Relaxed structures: R-3c Ga2O3(01-12) on F-43m AlP(110)

3 cells of Ga2O3(01-12) on 4 of AlP(110), with [01-1-1] along [001]; the film is strained by +3.3% and +2.7% in the plane and −2.7% along its normal. The learned potential PET-MAD placed the film on the substrate, for up to three pairs of terminations. DFT then relaxed up to 6 Å on each side of the interface, with the rest of the substrate held and the rest of the film rigid, and the same atoms of each slab alone.

The interface (40 Al, 60 Ga, 90 O and 40 P atoms), relaxed in r2SCAN+rVV10:
230
Lattice="0 5.4636 0 -15.4534 0 0 0 0 50.4" pbc="T T F"
P -11.595 1.223 7.348
P -7.732 1.223 7.348
P -3.868 1.223 7.348
P -0.005 1.223 7.348
Al -13.526 2.326 7.955
Al -9.663 2.326 7.955
Al -5.799 2.326 7.955
Al -1.936 2.326 7.955
Al -11.591 0.003 9.37
Al -7.728 0.003 9.37
Al -3.864 0.003 9.37
Al -0.001 0.003 9.37
P -13.524 4.099 9.464
P -9.66 4.099 9.464
P -5.797 4.099 9.464
P -1.934 4.099 9.464
P -11.59 1.342 11.363
P -7.727 1.342 11.363
P -3.863 1.342 11.363
P 0 1.342 11.363
Al -13.52 2.717 11.402
Al -9.657 2.717 11.402
Al -5.794 2.717 11.402
Al -1.93 2.717 11.402
Al -11.59 0 13.31
Al -7.727 0 13.31
Al -3.863 0 13.31
Al 0 0 13.31
P -13.522 4.098 13.31
P -9.658 4.098 13.31
P -5.795 4.098 13.31
P -1.932 4.098 13.31
P -11.59 1.366 15.241
P -7.727 1.366 15.241
P -3.863 1.366 15.241
P 0 1.366 15.241
Al -13.522 2.732 15.241
Al -9.658 2.732 15.241
Al -5.795 2.732 15.241
Al -1.932 2.732 15.241
Al -11.59 0 17.173
Al -7.727 0 17.173
Al -3.863 0 17.173
Al 0 0 17.173
P -13.522 4.098 17.173
P -9.658 4.098 17.173
P -5.795 4.098 17.173
P -1.932 4.098 17.173
P -11.59 1.366 19.105
P -7.727 1.366 19.105
P -3.863 1.366 19.105
P 0 1.366 19.105
Al -13.522 2.732 19.105
Al -9.658 2.732 19.105
Al -5.795 2.732 19.105
Al -1.932 2.732 19.105
P -9.67 4.112 21.038
P -5.799 4.119 21.025
P -1.909 4.07 21.048
Al -3.841 5.405 20.961
Al -15.431 5.453 21.037
Al -7.742 5.458 21.023
Al -11.585 0.043 21.089
P -13.497 4.082 21.083
P -3.903 1.322 22.827
P -7.699 1.439 22.894
Al -5.773 2.696 22.898
P -0.01 1.346 22.964
Al -1.978 2.647 22.952
Al -13.502 2.693 23.041
Al -9.583 2.831 23.025
P -11.506 1.412 23.061
Al -4.042 0.089 24.786
Al -7.526 0.182 24.821
P -2.193 4.112 24.798
P -5.842 4.003 24.855
P -13.565 4.174 24.884
P -9.4 4.258 24.901
Al -0.197 5.393 24.864
Al -11.528 5.42 24.953
O -0.781 0.92 26.142
O -6.217 3.359 26.386
O -7.127 0.537 26.561
O -11.698 0.636 26.55
Ga -5.107 1.113 26.796
Ga -2.319 3.405 26.986
Ga -8.066 3.994 26.956
O -11.113 3.317 27.113
Ga -12.938 3.833 27.116
O -0.516 3.38 27.346
Ga -10.357 1.563 27.353
Ga -15.247 1.655 27.41
O -3.454 2.19 27.748
O -8.735 2.452 27.826
O -4.293 5.08 27.814
O -14.17 5.286 27.826
O -9.297 5.323 27.891
O -13.656 2.363 27.972
Ga -7.707 0.968 28.469
Ga -5.33 3.723 28.554
Ga -2.8 0.705 28.657
Ga -12.819 0.892 28.732
Ga -10.418 4.034 28.695
O -5.944 1.826 28.752
Ga -0.15 4.515 28.779
O -7.039 4.513 28.854
O -0.796 1.1 28.971
O -2.086 4.401 28.955
O -11.127 1.623 29.09
O -12.168 4.545 29.1
O -8.529 0.843 30.324
O -4.501 3.52 30.314
O -14.838 3.634 30.304
O -9.595 3.597 30.333
O -3.523 0.809 30.379
O -13.781 0.852 30.404
Ga -5.274 1.611 30.632
Ga -7.812 4.354 30.641
Ga -10.332 1.536 30.736
Ga -0.116 1.587 30.692
Ga -2.738 4.242 30.732
Ga -12.994 4.269 30.755
O -6.244 0.092 31.378
O -1.14 0.063 31.441
O -6.818 2.825 31.372
O -1.667 2.774 31.367
O -11.392 0.1 31.484
O -11.975 2.825 31.452
Ga -12.99 1.328 32.13
Ga -7.839 1.328 32.13
Ga -2.688 1.328 32.13
Ga -10.405 4.061 32.129
Ga -5.253 4.061 32.129
Ga -0.102 4.061 32.129
O -14.779 2.08 32.477
O -9.628 2.08 32.477
O -4.476 2.08 32.477
O -13.765 4.812 32.478
O -8.614 4.812 32.478
O -3.463 4.812 32.478
O -12.205 1.162 33.874
O -7.054 1.162 33.874
O -1.903 1.162 33.874
O -11.19 3.891 33.873
O -6.039 3.891 33.873
O -0.887 3.891 33.873
Ga -10.414 1.913 34.221
Ga -5.263 1.913 34.221
Ga -0.112 1.913 34.221
Ga -12.979 4.643 34.222
Ga -7.828 4.643 34.222
Ga -2.677 4.643 34.222
O -14.553 0.42 34.941
O -9.402 0.42 34.941
O -4.251 0.42 34.941
O -13.993 3.153 34.942
O -8.842 3.153 34.942
O -3.691 3.153 34.942
Ga -12.98 1.661 35.661
Ga -7.829 1.661 35.661
Ga -2.678 1.661 35.661
Ga -10.415 4.392 35.662
Ga -5.264 4.392 35.662
Ga -0.113 4.392 35.662
O -11.19 2.412 36.009
O -6.038 2.412 36.009
O -0.887 2.412 36.009
O -12.203 5.144 36.009
O -7.052 5.144 36.009
O -1.901 5.144 36.009
O -13.765 1.492 37.405
O -8.614 1.492 37.405
O -3.463 1.492 37.405
O -14.78 4.226 37.405
O -9.629 4.226 37.405
O -4.478 4.226 37.405
Ga -10.404 2.244 37.753
Ga -5.253 2.244 37.753
Ga -0.102 2.244 37.753
Ga -12.989 4.978 37.752
Ga -7.838 4.978 37.752
Ga -2.687 4.978 37.752
O -11.417 0.754 38.473
O -6.266 0.754 38.473
O -1.115 0.754 38.473
O -11.977 3.484 38.472
O -6.826 3.484 38.472
O -1.675 3.484 38.472
Ga -12.975 2 39.184
Ga -7.824 2 39.184
Ga -2.673 2 39.184
Ga -10.419 4.732 39.183
Ga -5.267 4.732 39.183
Ga -0.116 4.732 39.183
O -13.787 0.002 39.568
O -8.636 0.002 39.568
O -3.485 0.002 39.568
O -14.756 2.733 39.569
O -9.605 2.733 39.569
O -4.454 2.733 39.569
O -12.145 1.837 40.871
O -6.994 1.837 40.871
O -1.843 1.837 40.871
O -11.243 4.567 40.873
O -6.092 4.567 40.873
O -0.941 4.567 40.873
Ga -10.324 2.567 41.339
Ga -5.173 2.567 41.339
Ga -0.022 2.567 41.339
Ga -13.066 5.297 41.339
Ga -7.915 5.297 41.339
Ga -2.764 5.297 41.339
O -14.603 0.995 42.112
O -9.452 0.995 42.112
O -4.301 0.995 42.112
O -13.937 3.725 42.109
O -8.786 3.725 42.109
O -3.635 3.725 42.109
Ga -12.739 2.317 42.624
Ga -7.588 2.317 42.624
Ga -2.437 2.317 42.624
Ga -10.65 5.05 42.624
Ga -5.499 5.05 42.624
Ga -0.348 5.05 42.624
O -12.245 0.497 43.054
O -7.093 0.497 43.054
O -1.942 0.497 43.054
O -11.144 3.228 43.056
O -5.993 3.228 43.056
O -0.842 3.228 43.056

The strained slab of R-3c Ga2O3(01-12) alone (60 Ga and 90 O atoms), relaxed in r2SCAN+rVV10:
150
Lattice="0 5.4636 0 -15.4534 0 0 0 0 30.24" pbc="T T F"
O -12.21 0.373 7.032
O -7.059 0.373 7.032
O -1.909 0.373 7.031
O -11.129 3.105 7.032
O -5.978 3.104 7.032
O -0.828 3.105 7.031
Ga -10.62 1.288 7.454
Ga -5.469 1.288 7.454
Ga -0.318 1.288 7.454
Ga -12.72 4.019 7.454
Ga -7.569 4.02 7.454
Ga -2.418 4.02 7.454
O -13.919 2.603 7.96
O -8.767 2.603 7.96
O -3.616 2.603 7.96
O -14.572 5.336 7.96
O -9.421 5.335 7.96
O -4.269 5.335 7.96
Ga -13.04 1.04 8.732
Ga -7.888 1.04 8.732
Ga -2.737 1.04 8.732
Ga -15.451 3.772 8.731
Ga -10.3 3.772 8.731
Ga -5.149 3.772 8.731
O -11.221 1.738 9.209
O -6.07 1.739 9.209
O -0.919 1.739 9.209
O -12.118 4.47 9.209
O -6.967 4.47 9.21
O -1.817 4.47 9.209
O -13.761 0.864 10.494
O -8.61 0.864 10.494
O -3.458 0.864 10.494
O -14.731 3.596 10.493
O -9.579 3.595 10.494
O -4.428 3.596 10.494
Ga -10.394 1.579 10.892
Ga -5.243 1.58 10.892
Ga -0.092 1.58 10.892
Ga -12.946 4.311 10.892
Ga -7.794 4.311 10.892
Ga -2.644 4.311 10.892
O -11.4 0.103 11.622
O -6.249 0.103 11.622
O -1.098 0.103 11.622
O -11.94 2.834 11.62
O -6.789 2.834 11.62
O -1.638 2.834 11.621
Ga -12.963 1.349 12.302
Ga -7.812 1.349 12.302
Ga -2.661 1.349 12.302
Ga -10.378 4.081 12.3
Ga -5.227 4.081 12.3
Ga -0.075 4.081 12.3
O -14.752 2.101 12.648
O -9.601 2.101 12.648
O -4.45 2.101 12.648
O -13.738 4.833 12.649
O -8.587 4.833 12.649
O -3.436 4.833 12.649
O -12.178 1.183 14.045
O -7.027 1.183 14.045
O -1.876 1.183 14.045
O -11.163 3.912 14.044
O -6.012 3.912 14.044
O -0.861 3.912 14.044
Ga -10.387 1.934 14.392
Ga -5.236 1.934 14.392
Ga -0.085 1.934 14.392
Ga -12.952 4.664 14.393
Ga -7.801 4.664 14.393
Ga -2.65 4.664 14.393
O -14.526 0.441 15.112
O -9.375 0.441 15.112
O -4.224 0.441 15.112
O -13.966 3.174 15.113
O -8.815 3.174 15.113
O -3.664 3.174 15.113
Ga -12.953 1.682 15.832
Ga -7.802 1.682 15.832
Ga -2.651 1.682 15.832
Ga -10.388 4.413 15.833
Ga -5.237 4.413 15.833
Ga -0.086 4.413 15.833
O -11.163 2.433 16.18
O -6.012 2.433 16.18
O -0.86 2.433 16.18
O -12.176 5.165 16.18
O -7.025 5.165 16.18
O -1.874 5.165 16.18
O -13.738 1.513 17.576
O -8.587 1.513 17.576
O -3.436 1.513 17.576
O -14.753 4.247 17.576
O -9.602 4.247 17.576
O -4.451 4.247 17.576
Ga -10.377 2.265 17.924
Ga -5.226 2.265 17.924
Ga -0.075 2.265 17.924
Ga -12.963 4.999 17.923
Ga -7.811 4.999 17.923
Ga -2.66 4.999 17.923
O -11.39 0.775 18.644
O -6.239 0.775 18.644
O -1.088 0.775 18.644
O -11.95 3.505 18.643
O -6.799 3.505 18.643
O -1.648 3.505 18.643
Ga -12.948 2.02 19.355
Ga -7.797 2.02 19.355
Ga -2.646 2.02 19.355
Ga -10.392 4.753 19.354
Ga -5.241 4.753 19.354
Ga -0.089 4.753 19.354
O -13.76 0.022 19.739
O -8.609 0.022 19.739
O -3.458 0.022 19.739
O -14.729 2.754 19.74
O -9.578 2.754 19.74
O -4.427 2.754 19.74
O -12.118 1.858 21.042
O -6.967 1.858 21.042
O -1.816 1.858 21.042
O -11.216 4.588 21.044
O -6.065 4.588 21.044
O -0.914 4.588 21.044
Ga -15.449 2.588 21.511
Ga -10.297 2.588 21.511
Ga -5.146 2.588 21.511
Ga -13.039 5.318 21.51
Ga -7.888 5.318 21.51
Ga -2.737 5.318 21.51
O -14.576 1.015 22.283
O -9.425 1.015 22.283
O -4.274 1.015 22.283
O -13.91 3.746 22.281
O -8.759 3.746 22.281
O -3.608 3.746 22.281
Ga -12.712 2.338 22.795
Ga -7.561 2.338 22.795
Ga -2.41 2.338 22.795
Ga -10.623 5.071 22.795
Ga -5.472 5.071 22.795
Ga -0.321 5.071 22.795
O -12.218 0.518 23.225
O -7.067 0.518 23.225
O -1.915 0.518 23.225
O -11.117 3.249 23.227
O -5.966 3.249 23.227
O -0.815 3.249 23.227
